Relaxed structures: R-3c Al2O3(0001) on Fm-3m Mg2Sn(111)

1 cell of Al2O3(0001) on 1 of Mg2Sn(111), with [2-1-10] along [10-1]; the film is strained by +0.3% and +0.3% in the plane and −0.1% along its normal. The learned potential PET-MAD placed the film on the substrate, for up to three pairs of terminations. DFT then relaxed up to 6 Å on each side of the interface, with the rest of the substrate held and the rest of the film rigid, and the same atoms of each slab alone.

The interface (16 Al, 12 Mg, 24 O and 6 Sn atoms), relaxed in r2SCAN+rVV10:
58
Lattice="4.7641 0 0 -2.382 4.1258 0 0 0 51.84" pbc="T T F"
Mg -2.38 4.125 6.655
Sn 2.382 1.374 7.305
Mg 0.003 2.749 8.394
Mg 2.385 1.374 10.278
Sn 0 2.751 11.284
Mg 0 0 12.256
Mg 0 2.751 14.201
Sn 0 0 15.174
Mg 2.382 1.375 16.146
Mg 0 0 18.091
Sn 2.382 1.375 19.064
Mg 0 2.751 20.036
Mg 2.382 1.375 21.981
Sn 0 2.751 22.953
Mg -2.38 4.123 23.89
Mg -0.01 2.742 25.915
Sn 2.369 4.115 26.749
Mg 2.389 1.371 28.24
Al -2.374 4.124 29.342
O 3.094 0.078 29.899
O 0.915 1.415 29.894
O 3.164 2.632 29.898
Al 0.009 2.75 30.766
Al 2.391 1.375 31.149
O -0.725 1.479 32.053
O 1.476 2.749 32.054
O -0.724 4.022 32.054
Al -2.373 4.125 32.902
Al 0.009 2.749 33.384
O 0.74 1.263 34.22
O -1.644 2.86 34.22
O 0.931 4.125 34.22
Al 2.391 1.374 35.058
Al -2.373 4.124 35.541
O 1.66 0.109 36.379
O 3.851 1.373 36.377
O 1.662 2.639 36.378
Al 0.009 2.749 37.214
Al 2.391 1.374 37.699
O 0.738 1.484 38.535
O -1.451 2.75 38.535
O 0.74 4.013 38.535
Al -2.373 4.124 39.372
Al 0.009 2.749 39.856
O -0.72 1.264 40.693
O 1.66 2.86 40.694
O -0.913 4.124 40.692
Al 2.391 1.374 41.535
Al -2.373 4.124 41.994
O 3.134 0.091 42.868
O 0.909 1.373 42.866
O 3.131 2.657 42.867
Al 0.008 2.749 43.867
Al 2.39 1.373 44.133
O -0.797 1.475 45.008
O 1.514 2.688 45.011
O -0.694 4.083 45.009
Al -2.375 4.124 45.195

The strained slab of R-3c Al2O3(0001) alone (16 Al and 24 O atoms), relaxed in r2SCAN+rVV10:
40
Lattice="4.7641 0 0 -2.382 4.1258 0 0 0 28.8" pbc="T T F"
Al -2.378 4.12 6.7
O 3.085 0.033 6.844
O 0.88 1.431 6.844
O 3.193 2.642 6.844
Al 0.004 2.744 7.717
Al 2.386 1.369 7.983
O -0.734 1.46 8.988
O 1.485 2.747 8.987
O -0.739 4.025 8.987
Al -2.378 4.119 9.865
Al 0.004 2.744 10.318
O 0.735 1.257 11.164
O 3.115 2.854 11.164
O 0.926 4.12 11.164
Al 2.386 1.369 12.001
Al -2.378 4.119 12.484
O 1.655 0.104 13.322
O 3.846 1.368 13.321
O 1.657 2.634 13.322
Al 0.004 2.744 14.158
Al 2.386 1.368 14.642
O 0.733 1.479 15.478
O -1.456 2.744 15.479
O 0.735 4.008 15.479
Al -2.378 4.119 16.316
Al 0.004 2.744 16.799
O -0.725 1.259 17.637
O 1.655 2.855 17.637
O -0.918 4.118 17.636
Al 2.386 1.368 18.479
Al -2.377 4.119 18.938
O 3.13 0.086 19.811
O 0.905 1.367 19.81
O 3.126 2.652 19.811
Al 0.004 2.744 20.811
Al 2.386 1.368 21.076
O -0.802 1.47 21.951
O 1.509 2.683 21.954
O -0.699 4.077 21.953
Al 2.385 4.119 22.139
